Relaxed structures: I41md NbAs(103) on C2/m TiO(001)

3 cells of NbAs(103) on 4 of TiO(001), with [31-1] along [130]; the film is strained by −1.8% and −3.6% in the plane and +2.1% along its normal. The learned potential PET-MAD placed the film on the substrate, for up to three pairs of terminations. DFT then relaxed up to 6 Å on each side of the interface, with the rest of the substrate held and the rest of the film rigid, and the same atoms of each slab alone.

The interface (30 As, 30 Nb, 60 O and 60 Ti atoms), relaxed in r2SCAN+rVV10:
180
Lattice="-6.1924 4.6453 0 -4.1283 -9.2906 0 0 0 43.2" pbc="T T F"
O -4.135 -8.909 7.119
O -6.199 -4.263 7.119
O -2.071 -4.263 7.119
O -4.135 0.382 7.119
Ti -4.127 -7.242 7.865
Ti -6.191 -2.597 7.865
Ti -2.062 -2.597 7.865
Ti -4.127 2.048 7.865
O -6.195 -7.092 7.956
O -8.259 -2.447 7.956
O -4.131 -2.447 7.956
O -6.195 2.198 7.956
Ti -6.193 -5.199 8.676
Ti -8.257 -0.554 8.676
Ti -4.129 -0.554 8.676
Ti -6.193 4.091 8.676
O -8.258 -5.37 8.831
O -4.129 -5.37 8.831
O -6.194 -0.725 8.831
O -2.065 -0.725 8.831
Ti -8.263 -3.488 9.736
Ti -4.135 -3.488 9.736
Ti -6.199 1.157 9.736
Ti -2.071 1.157 9.736
O -6.193 -6.289 10.617
O -8.257 -1.644 10.617
O -4.129 -1.644 10.617
O -6.193 3.002 10.617
Ti -4.128 -6.444 10.668
Ti -6.192 -1.799 10.668
Ti -2.063 -1.799 10.668
Ti -4.128 2.847 10.668
Ti -4.127 -9.073 11.536
Ti -6.191 -4.428 11.536
Ti -2.063 -4.428 11.536
Ti -4.127 0.217 11.536
O -8.257 -4.53 11.57
O -4.129 -4.53 11.57
O -6.193 0.115 11.57
O -2.065 0.115 11.57
O -4.128 -7.256 12.478
O -6.192 -2.611 12.478
O -2.064 -2.611 12.478
O -4.128 2.034 12.478
O -6.192 -5.329 13.415
O -8.257 -0.683 13.415
O -4.128 -0.683 13.415
O -6.192 3.962 13.415
Ti -8.257 -5.472 13.463
Ti -4.128 -5.472 13.463
Ti -6.192 -0.827 13.463
Ti -2.064 -0.827 13.463
Ti -4.128 -8.035 14.303
Ti -6.192 -3.389 14.303
Ti -2.064 -3.389 14.303
Ti -4.128 1.256 14.303
O -8.257 -3.623 14.4
O -4.128 -3.623 14.4
O -6.192 1.022 14.4
O -2.064 1.022 14.4
Ti -6.192 -6.386 15.258
Ti -8.257 -1.741 15.258
Ti -4.128 -1.741 15.258
Ti -6.192 2.905 15.258
O -4.128 -9.149 16.116
O -6.192 -4.503 16.116
O -2.064 -4.503 16.116
O -4.128 0.142 16.116
Ti -8.257 -4.737 16.213
Ti -4.128 -4.737 16.213
Ti -6.192 -0.092 16.213
Ti -2.064 -0.092 16.213
O -6.192 -7.443 17.101
Ti -4.128 -7.299 17.052
O -8.257 -2.798 17.101
O -4.128 -2.798 17.101
Ti -6.192 -2.654 17.052
Ti -2.064 -2.654 17.052
O -6.192 1.847 17.101
Ti -4.128 1.991 17.052
O -8.26 -5.499 18.023
O -4.115 -5.508 18.027
O -6.211 -0.851 18.02
O -2.065 -0.883 18.04
O -6.199 -3.58 18.948
O -4.141 1.071 18.934
O -4.126 -8.238 18.961
Ti -8.27 -3.705 19.026
Ti -4.116 -3.713 19.028
O -2.064 -3.574 18.998
Ti -2.055 0.916 19.004
Ti -6.214 0.938 19.053
Ti -4.13 -6.306 19.83
Ti -6.216 -1.652 19.805
Ti -4.139 3.003 19.82
O -6.186 -6.528 19.907
O -4.133 -1.877 19.924
Ti -2.043 -1.635 19.896
O -8.27 -1.862 19.975
O -6.196 2.766 19.978
Ti -4.132 0.018 20.748
Ti -4.132 -9.286 20.823
Ti -6.158 -4.638 20.766
Ti -2.108 -4.604 20.865
O -4.087 1.86 21.539
O -4.151 -7.418 21.639
O -6.2 -2.759 21.597
Ti -6.204 -7.639 21.732
O -2.1 -2.705 21.692
Ti -4.136 -2.881 21.773
Ti -8.264 -2.915 21.882
Ti -6.191 1.921 21.972
O -6.177 -5.736 22.439
Ti -6.207 -0.9 22.42
O -4.184 -0.948 22.456
Ti -8.198 -5.662 22.583
Ti -4.188 -5.683 22.655
O -8.323 -0.994 22.656
O -6.192 3.902 22.708
Ti -2.09 -1.033 23.001
As -7.684 -3.92 24.309
As -4.847 2.025 24.383
As -1.934 0.996 24.653
As -6.197 -0.824 24.807
Nb -5.9 4.365 24.947
As -3.331 -2.297 24.956
Nb -8.544 -1.638 24.977
As -4.728 -5.302 25.069
Nb -7.175 1.431 25.147
Nb -7.094 -6.099 25.756
Nb -5.674 -3.052 25.798
Nb -4.138 0.072 25.87
As -9.603 -3.127 26.867
As -8.256 -0.003 27.014
As -6.848 3.117 27.003
Nb -4.388 -5.487 27.641
Nb -3.002 -2.356 27.641
Nb -1.621 0.748 27.611
As -6.709 -4.418 27.708
As -5.328 -1.321 27.743
As -3.932 1.821 27.719
Nb -9.061 -5.185 28.386
Nb -7.699 -2.124 28.371
Nb -6.289 0.99 28.389
As -5.43 -6.847 29.606
As -4.054 -3.75 29.606
As -2.678 -0.654 29.606
Nb -6.4 -4.553 30.302
As -8.73 -3.494 30.337
Nb -5.024 -1.456 30.302
As -7.354 -0.397 30.337
Nb -3.648 1.64 30.302
As -5.978 2.699 30.337
Nb -3.503 -5.852 31.019
Nb -2.127 -2.755 31.019
Nb -0.751 0.342 31.019
As -7.43 -5.95 32.28
As -6.054 -2.853 32.28
As -4.678 0.243 32.28
As -4.631 -7.204 32.945
As -3.255 -4.107 32.945
Nb -8.45 -3.637 32.908
As -1.879 -1.01 32.945
Nb -7.073 -0.54 32.908
Nb -5.697 2.557 32.908
Nb -5.611 -4.905 33.901
Nb -4.234 -1.809 33.901
Nb -2.858 1.288 33.901
As -9.571 -4.99 34.827
As -8.195 -1.893 34.827
As -6.819 1.204 34.827
Nb -4.292 -7.372 35.408
Nb -2.916 -4.275 35.408
Nb -1.54 -1.179 35.408
Nb -7.46 -4.076 35.832
Nb -6.084 -0.979 35.832
Nb -4.708 2.118 35.832
As -6.425 -6.389 36.134
As -5.049 -3.292 36.134
As -3.673 -0.195 36.134

The strained slab of I41md NbAs(103) alone (30 As and 30 Nb atoms), relaxed in r2SCAN+rVV10:
60
Lattice="-6.1924 4.6453 0 -4.1283 -9.2906 0 0 0 25.6" pbc="T T F"
As -7.705 -3.855 6.816
As -6.33 -0.758 6.816
As -4.953 2.339 6.816
As -4.656 -5.217 7.526
As -3.28 -2.12 7.526
As -1.904 0.976 7.526
Nb -9.916 -4.725 7.758
Nb -8.54 -1.628 7.758
Nb -7.164 1.469 7.758
Nb -7.043 -6.005 8.255
Nb -5.667 -2.908 8.255
Nb -4.291 0.189 8.255
As -3.453 -7.633 9.612
As -2.076 -4.537 9.611
As -0.7 -1.44 9.612
Nb -4.422 -5.344 10.194
As -6.728 -4.288 10.214
Nb -3.046 -2.247 10.194
As -5.351 -1.191 10.214
Nb -1.67 0.849 10.194
As -3.975 1.906 10.214
Nb -9.066 -5.102 10.945
Nb -7.69 -2.005 10.945
Nb -6.314 1.092 10.945
As -5.472 -6.728 12.154
As -4.096 -3.631 12.154
As -2.719 -0.534 12.154
Nb -6.442 -4.434 12.85
As -8.772 -3.375 12.884
Nb -5.066 -1.337 12.85
As -7.396 -0.278 12.884
Nb -3.69 1.76 12.85
As -6.019 2.819 12.884
Nb -3.545 -5.732 13.567
Nb -2.169 -2.636 13.567
Nb -0.792 0.461 13.567
As -7.472 -5.831 14.827
As -6.096 -2.734 14.827
As -4.72 0.363 14.827
As -4.673 -7.085 15.493
As -3.297 -3.988 15.493
Nb -8.491 -3.518 15.456
As -1.921 -0.891 15.493
Nb -7.115 -0.421 15.456
Nb -5.739 2.676 15.456
Nb -5.652 -4.786 16.448
Nb -4.276 -1.689 16.448
Nb -2.9 1.407 16.448
As -9.613 -4.871 17.374
As -8.237 -1.774 17.374
As -6.861 1.323 17.374
Nb -4.334 -7.253 17.956
Nb -2.958 -4.156 17.956
Nb -1.582 -1.059 17.956
Nb -7.502 -3.957 18.38
Nb -6.126 -0.86 18.38
Nb -4.75 2.237 18.38
As -6.467 -6.269 18.682
As -5.091 -3.173 18.682
As -3.715 -0.076 18.682

The interface (30 As, 30 Nb, 60 O and 60 Ti atoms), relaxed in r2SCAN+rVV10:
180
Lattice="-6.1924 4.6453 0 -4.1283 -9.2906 0 0 0 43.2" pbc="T T F"
O -8.258 -4.256 7.173
O -4.13 -4.256 7.173
O -6.194 0.39 7.173
O -2.065 0.389 7.173
Ti -4.129 -8.905 7.363
Ti -6.193 -4.26 7.363
Ti -2.064 -4.26 7.363
Ti -4.129 0.385 7.363
O -4.13 -7.088 8.116
O -6.194 -2.443 8.116
O -2.066 -2.443 8.116
O -4.13 2.202 8.116
Ti -6.193 -7.128 8.21
Ti -8.258 -2.483 8.21
Ti -4.129 -2.483 8.21
Ti -6.193 2.163 8.21
Ti -8.264 -5.262 9.034
Ti -4.136 -5.262 9.034
Ti -6.2 -0.617 9.034
Ti -2.072 -0.617 9.034
Ti -4.131 -8.142 9.989
Ti -6.195 -3.497 9.989
Ti -2.067 -3.497 9.989
O -8.26 -3.414 10.031
O -4.132 -3.414 10.031
Ti -4.131 1.148 9.989
O -6.196 1.231 10.031
O -2.068 1.231 10.031
O -4.131 -6.252 10.929
Ti -6.194 -6.163 10.901
O -6.195 -1.607 10.929
O -2.067 -1.607 10.929
Ti -8.259 -1.517 10.901
Ti -4.13 -1.517 10.901
O -4.131 3.038 10.929
Ti -6.194 3.128 10.901
O -4.134 -8.991 11.831
O -6.198 -4.346 11.831
O -2.069 -4.346 11.831
O -4.134 0.299 11.831
Ti -4.128 -7.213 12.815
O -6.192 -7.069 12.766
Ti -6.192 -2.568 12.815
Ti -2.064 -2.568 12.815
O -8.257 -2.424 12.766
O -4.128 -2.424 12.766
Ti -4.128 2.077 12.815
O -6.192 2.221 12.766
Ti -6.192 -5.13 13.654
Ti -8.257 -0.485 13.654
Ti -4.128 -0.485 13.654
Ti -6.192 4.161 13.654
O -8.257 -5.364 13.752
O -4.128 -5.364 13.752
O -6.192 -0.719 13.752
O -2.064 -0.719 13.752
Ti -8.257 -3.481 14.61
Ti -4.128 -3.481 14.61
Ti -6.192 1.164 14.61
Ti -2.064 1.164 14.61
O -6.192 -6.244 15.467
O -8.257 -1.599 15.467
O -4.128 -1.599 15.467
O -6.192 3.047 15.467
Ti -4.128 -6.478 15.565
Ti -6.192 -1.833 15.565
Ti -2.064 -1.833 15.565
Ti -4.128 2.813 15.565
Ti -4.128 -9.04 16.404
Ti -6.192 -4.395 16.404
Ti -2.064 -4.395 16.404
Ti -4.128 0.251 16.404
O -8.257 -4.539 16.453
O -4.128 -4.539 16.453
O -6.192 0.107 16.453
O -2.064 0.107 16.453
O -4.128 -7.256 17.389
O -6.192 -2.611 17.389
O -2.064 -2.611 17.389
O -4.128 2.034 17.389
O -6.187 -5.33 18.309
Ti -2.067 -0.83 18.346
O -8.257 -0.665 18.318
O -4.133 -0.692 18.314
O -6.188 3.965 18.307
Ti -8.257 -5.468 18.362
Ti -4.126 -5.47 18.364
Ti -6.193 -0.814 18.365
Ti -4.127 -8.038 19.193
Ti -6.182 -3.405 19.187
Ti -2.064 -3.378 19.227
Ti -4.12 1.232 19.189
O -8.254 -3.606 19.253
O -4.12 -3.637 19.32
O -6.191 1.029 19.282
O -2.061 1.004 19.274
Ti -6.173 -6.43 20.134
Ti -8.296 -1.729 20.132
Ti -6.207 2.9 20.14
Ti -4.118 -1.768 20.159
O -4.125 -9.107 20.977
O -6.178 -4.543 20.964
O -2.079 -4.445 21.023
O -4.11 0.123 20.995
Ti -8.252 -4.695 21.098
Ti -2.038 -0.138 21.112
Ti -6.196 -0.027 21.137
Ti -4.109 -4.753 21.198
O -6.131 -7.518 21.832
O -8.269 -2.849 21.854
O -6.133 1.811 21.889
Ti -6.177 -2.789 21.991
O -4.053 -2.816 21.975
Ti -2.004 -2.648 22.226
Ti -4.103 -7.445 22.264
Ti -4.1 1.721 22.326
O -8.366 -5.735 22.488
O -6.396 -1.07 22.554
O -4.304 -5.645 22.848
O -1.891 -0.867 22.865
As -4.452 -0.372 24.26
As -5.846 -3.629 24.358
As -7.09 -6.835 24.529
Nb -2.027 0.175 24.849
As -7.473 0.857 24.849
Nb -4.771 -5.896 24.896
Nb -3.576 -2.696 25.038
As -8.686 -2.391 24.966
As -5.853 3.958 24.951
Nb -6.41 -1.415 25.686
Nb -5.072 1.637 25.725
Nb -7.714 -4.618 25.8
As -5.181 -7.612 26.873
As -3.825 -4.489 26.891
As -2.433 -1.365 26.898
Nb -9.044 -2.133 27.564
As -5.346 -0.086 27.65
Nb -7.671 0.976 27.55
Nb -6.274 4.057 27.581
As -6.708 -3.163 27.66
As -3.968 2.975 27.682
Nb -5.737 -5.492 28.318
Nb -4.356 -2.377 28.305
Nb -2.977 0.707 28.33
As -9.36 -3.844 29.545
As -7.984 -0.747 29.545
As -6.608 2.35 29.545
Nb -7.014 -3.041 30.241
Nb -5.638 0.056 30.241
Nb -4.262 3.153 30.241
As -6.06 -7.197 30.276
As -4.684 -4.1 30.276
As -3.308 -1.003 30.276
Nb -3.719 -6.388 30.958
Nb -2.343 -3.291 30.958
Nb -0.967 -0.194 30.958
As -7.36 -4.741 32.219
As -5.984 -1.644 32.219
As -4.608 1.453 32.219
Nb -6.341 -7.054 32.847
Nb -4.965 -3.957 32.847
Nb -3.588 -0.86 32.847
As -3.967 -8.132 32.884
As -2.591 -5.036 32.884
As -1.214 -1.939 32.884
Nb -7.803 -2.689 33.84
Nb -6.427 0.408 33.84
Nb -5.051 3.505 33.84
As -5.219 -5.701 34.766
As -3.843 -2.604 34.766
As -2.466 0.493 34.766
Nb -4.305 -7.964 35.347
Nb -2.929 -4.867 35.347
Nb -1.553 -1.77 35.347
Nb -7.33 -6.615 35.771
Nb -5.953 -3.518 35.771
Nb -4.577 -0.422 35.771
As -8.365 -4.302 36.073
As -6.989 -1.206 36.073
As -5.612 1.891 36.073
